Relaxed structures from a DFT study of the aqueous cleavage of the Si-N bond of Si(NH2)3-NH2 (a cluster model of silicon nitride) by H2O2 (keeping its O-O bond); 3 further explicit waters

They can include metastable forms and fragments. Learned potentials proposed many of the starting structures.

The reactants' complex (16 H, 4 N, 5 O and 1 Si atoms, singlet), relaxed in B3LYP-D4 in a continuum of water:
26
pbc="F F F"
N -1.109 -0.022 -1.078
Si -1.066 -0.515 0.595
N -0.604 -2.185 0.502
N 0.089 0.562 1.301
N -2.442 -0.381 1.6
O 2.228 -0.101 -1.464
O 1.238 -0.628 -2.371
O 1.702 2.684 -1.331
O -0.395 3.209 0.509
O 2.204 -2.05 0.378
H -1.787 -0.512 -1.665
H -1.232 0.98 -1.231
H -0.872 -2.79 1.279
H -0.79 -2.674 -0.375
H 1.02 0.568 0.882
H 0.187 0.52 2.315
H -2.784 0.532 1.894
H -3.208 -1.045 1.513
H 2.293 -0.817 -0.767
H 0.368 -0.389 -1.911
H 1.832 1.716 -1.272
H 0.951 2.88 -0.729
H -1.266 3.242 0.085
H -0.317 2.28 0.861
H 1.218 -2.181 0.462
H 2.543 -2.883 0.018

The products' complex (16 H, 4 N, 5 O and 1 Si atoms, singlet), relaxed in B3LYP-D4 in a continuum of water:
26
pbc="F F F"
N 2.146 0.516 -0.533
Si 0.244 1.141 -0.336
N 0.78 2.717 -0.778
N -1.627 1.786 -0.434
N -0.433 -2.856 -0.295
O -1.304 -0.674 -1.544
O -0.053 0.055 -1.651
O 0.087 0.553 1.143
O -2.156 -0.535 1.969
O 1.3 -1.592 1.994
H 2.548 0.667 -1.463
H 2.202 -0.488 -0.346
H 0.172 3.531 -0.8
H 0.085 -3.494 -0.903
H -1.849 2.418 0.34
H -2.262 0.986 -0.366
H -1.304 -0.109 1.632
H -1.177 -3.406 0.141
H 0.206 -2.565 0.455
H 2.768 0.973 0.141
H -1.86 2.275 -1.304
H -0.995 -1.538 -1.073
H 1.757 2.987 -0.824
H -2.407 -1.157 1.271
H 0.877 -0.734 1.658
H 2.255 -1.457 1.906

An intermediate (16 H, 4 N, 5 O and 1 Si atoms, singlet), relaxed in B3LYP-D4 in a continuum of water:
26
pbc="F F F"
N 0.018 1.42 2.269
Si 0.016 0.513 0.8
N 0.497 1.195 -0.745
N -0.674 -1.114 0.762
N -1.86 1.192 0.445
O 1.627 -0.252 1.093
O 2.723 0.698 1.029
O 2.332 -1.983 -0.997
O -1.741 -2.041 -1.62
O 0.471 -0.763 -2.76
H 0.871 1.502 2.815
H -0.596 2.213 2.434
H 1.49 1.416 -0.81
H -0.025 1.996 -1.097
H -0.019 -1.859 1
H -1.489 -1.233 1.365
H -2.231 0.827 -0.438
H -1.913 2.214 0.385
H -2.522 0.912 1.175
H 3.005 0.748 1.958
H 2.119 -1.411 -0.225
H 1.729 -1.646 -1.696
H -2.568 -1.558 -1.769
H -1.379 -1.677 -0.756
H -0.336 -1.277 -2.535
H 0.455 -0.031 -2.083

A reactant or product on its own (7 H, 3 N, 2 O and 1 Si atoms, singlet), relaxed in B3LYP-D4 in a continuum of water:
13
pbc="F F F"
N 0.559 1.289 0.847
Si -0.083 -0.132 0.166
N 0.309 -1.452 1.173
N -1.731 0.088 -0.181
O 0.628 -0.564 -1.33
O 0.52 0.53 -2.29
H 1.381 1.25 1.446
H 0.512 2.173 0.345
H 1.277 -1.657 1.416
H -0.235 -2.31 1.112
H -2.215 -0.505 -0.851
H -2.369 0.473 0.511
H 1.448 0.818 -2.363
